Relaxed structures from a DFT study of a free-standing (110) film of 4 cation layers cut from non-polar orthorhombic (Pbcn) ZrO2; indexed on a 5.0 × 5.6 × 5.2 Å cell, with 3 H2O taken up on each face per 39 Å² cell

They can include metastable forms, forms that only their symmetry keeps from distorting, and reference structures, such as a clean host or a free molecule. Many lattices were held, and may come from another functional. Learned potentials proposed many of the starting structures, and made any amorphous part.

A film (12 H, 38 O and 16 Zr atoms), relaxed in r2SCAN+rVV10:
66
Lattice="5.183 0 0 0 7.5377 0 0 0 31.6" pbc="T T F"
H 3.956 2.33 7.005
O 1.512 0.2 7.13
H 2.13 0.966 7.175
H 4.461 6.71 7.196
H 2.143 7.005 7.269
O 3.376 2.107 7.737
O 3.846 6.192 7.728
H 0.775 0.804 8.523
H 1.985 4.121 8.461
O 2.401 4.219 9.324
O 0.484 1.266 9.351
Zr 3.808 2.26 9.71
Zr 3.842 5.908 9.708
O 4.9 4.026 9.788
O 3.022 0.267 10.119
O 0.422 6.296 10.647
Zr 1.159 4.146 11.203
Zr 1.235 0.534 11.265
O 2.479 2.49 11.383
O 2.877 5.413 11.55
O 5.084 2.164 11.578
O 2.484 0.302 12.939
O 0.298 4.692 12.949
O 5.06 0.03 13.153
Zr 3.751 2.017 13.214
Zr 3.746 5.892 13.34
O 2.935 3.835 13.768
O 0.365 2.304 14.344
Zr 1.17 0.256 14.784
Zr 1.133 4.125 14.887
O 2.425 6.078 14.965
O 2.942 1.438 15.143
O 5.024 5.827 15.177
O 2.434 3.907 16.532
O 0.356 0.75 16.573
O 5.018 3.65 16.752
Zr 3.725 5.603 16.826
Zr 3.768 1.929 16.927
O 2.961 7.424 17.374
O 0.334 5.893 17.956
Zr 1.16 3.834 18.372
Zr 1.168 0.169 18.504
O 2.475 2.166 18.546
O 5.082 1.879 18.783
O 2.873 5.055 18.762
O 2.489 0.067 20.151
O 0.253 4.277 20.153
O 5.07 7.238 20.334
Zr 3.83 1.675 20.449
Zr 3.761 5.582 20.502
O 2.983 3.421 21.043
O 0.408 1.932 21.659
O 2.265 5.691 21.855
Zr 1.229 3.841 22.008
Zr 1.182 7.454 22.02
O 3.096 0.881 22.385
O 4.964 5.525 22.415
H 3.217 1.377 23.203
H 4.391 5.582 23.232
O 1.676 3.455 23.925
O 1.078 0.003 24.032
H 1.387 2.774 24.538
H 2.721 6.4 24.456
H 2.883 4.888 24.561
O 3.401 5.715 24.595
H 0.398 7.12 24.569

A film (12 H, 38 O and 16 Zr atoms), relaxed in r2SCAN+rVV10:
66
Lattice="5.183 0 0 0 7.5377 0 0 0 31.6" pbc="T T F"
H 3.619 2.12 6.978
H 4.819 6.493 7.12
H 2.812 0 7.697
O 3.348 1.678 7.785
H 1.62 6.463 7.849
O 2.632 6.562 7.784
O 0.071 6.407 7.973
H 1.889 4.106 8.459
H 0.531 0.606 8.603
O 2.502 4.159 9.202
O 0.576 1.277 9.309
Zr 3.901 5.917 9.561
Zr 3.862 2.251 9.696
O 4.967 4.017 9.704
O 3.172 0.25 10.166
O 0.498 6.283 10.636
Zr 1.229 4.172 11.139
Zr 1.292 0.515 11.238
O 2.537 2.489 11.337
O 3.007 5.371 11.45
O 5.153 2.176 11.532
O 2.557 0.277 12.893
O 0.403 4.688 12.897
O 5.135 0.029 13.101
Zr 3.826 2.006 13.164
Zr 3.828 5.875 13.261
O 3.031 3.83 13.717
O 0.444 2.296 14.29
Zr 1.251 0.237 14.731
Zr 1.217 4.112 14.838
O 2.512 6.061 14.904
O 3.015 1.429 15.087
O 5.108 5.816 15.114
O 0.423 0.736 16.512
O 2.517 3.887 16.485
O 5.103 3.642 16.696
Zr 3.809 5.591 16.761
Zr 3.842 1.93 16.869
O 3.035 7.408 17.311
O 0.438 5.874 17.884
Zr 1.236 3.829 18.339
Zr 1.234 0.159 18.435
O 2.543 2.136 18.499
O 5.146 1.888 18.706
O 2.994 5.015 18.702
O 0.415 4.329 20.149
O 2.562 7.528 20.067
O 5.129 7.211 20.264
Zr 3.884 1.649 20.362
Zr 3.82 5.529 20.46
O 3.09 3.418 20.965
O 0.58 1.913 21.434
O 2.375 5.684 21.894
Zr 1.271 7.45 21.904
Zr 1.309 3.781 22.038
O 3.169 0.885 22.291
O 5.093 5.54 22.397
H 3.123 1.555 22.997
H 4.481 5.592 23.14
O 2.661 3.293 23.627
O 0.758 0.481 23.816
O 0.039 3.136 23.815
H 4.211 3.236 23.75
H 0.219 2.161 23.902
H 2.226 3.207 24.481
H 1.037 0.042 24.622

A film (12 H, 38 O and 16 Zr atoms), relaxed in r2SCAN+rVV10:
66
Lattice="5.183 0 0 0 7.5377 0 0 0 31.6" pbc="T T F"
O 1.364 0.262 7.025
H 1.873 1.097 7.049
H 3.356 3.123 7.023
H 4.387 6.54 7.026
H 2.063 7.126 7.135
O 3.698 6.098 7.536
O 3.053 2.474 7.664
H 1.566 4.71 8.291
H 0.409 0.423 8.4
O 1.707 5.133 9.144
O 5.011 0.504 9.209
Zr 3.561 2.141 9.578
Zr 3.59 6.101 9.551
O 4.402 4.069 9.802
O 2.52 0.294 9.861
O 1.898 2.606 10.634
Zr 0.9 4.3 11.022
Zr 0.986 0.454 11.202
O 4.946 6.266 11.161
O 4.652 1.884 11.407
O 2.379 5.734 11.487
O 2.175 0.863 12.794
O 5.111 4.201 12.849
Zr 3.756 5.784 13.069
Zr 3.795 2.145 13.274
O 4.822 0.083 13.356
O 2.61 3.796 13.412
O 2.218 6.127 14.425
Zr 1.215 0.311 14.692
O 0.116 2.297 14.697
Zr 1.148 4.137 14.833
O 4.855 5.561 15.043
O 2.785 1.636 15.16
O 2.405 4.29 16.437
O 0.336 0.372 16.555
Zr 4.04 1.792 16.765
O 5.074 3.631 16.897
Zr 3.973 5.618 16.905
O 2.973 7.341 17.175
O 2.579 2.133 18.187
O 0.368 5.847 18.238
Zr 1.393 3.784 18.322
Zr 1.432 0.146 18.529
O 0.078 1.73 18.749
O 3.015 5.064 18.803
O 2.808 0.196 20.112
O 0.539 4.047 20.19
Zr 4.202 5.473 20.396
O 0.242 7.2 20.436
Zr 4.288 1.627 20.576
O 3.293 3.324 20.965
O 2.669 5.635 21.737
O 0.788 1.86 21.795
Zr 1.628 3.787 22.019
Zr 1.598 7.366 22.046
O 0.179 5.425 22.389
O 3.483 0.796 22.455
H 4.782 5.507 23.199
H 3.621 1.222 23.307
O 2.14 3.456 23.933
O 1.492 7.371 24.062
H 3.319 4.837 24.548
H 3.128 6.345 24.463
H 1.837 2.812 24.577
O 3.827 5.671 24.574
H 0.803 6.931 24.572
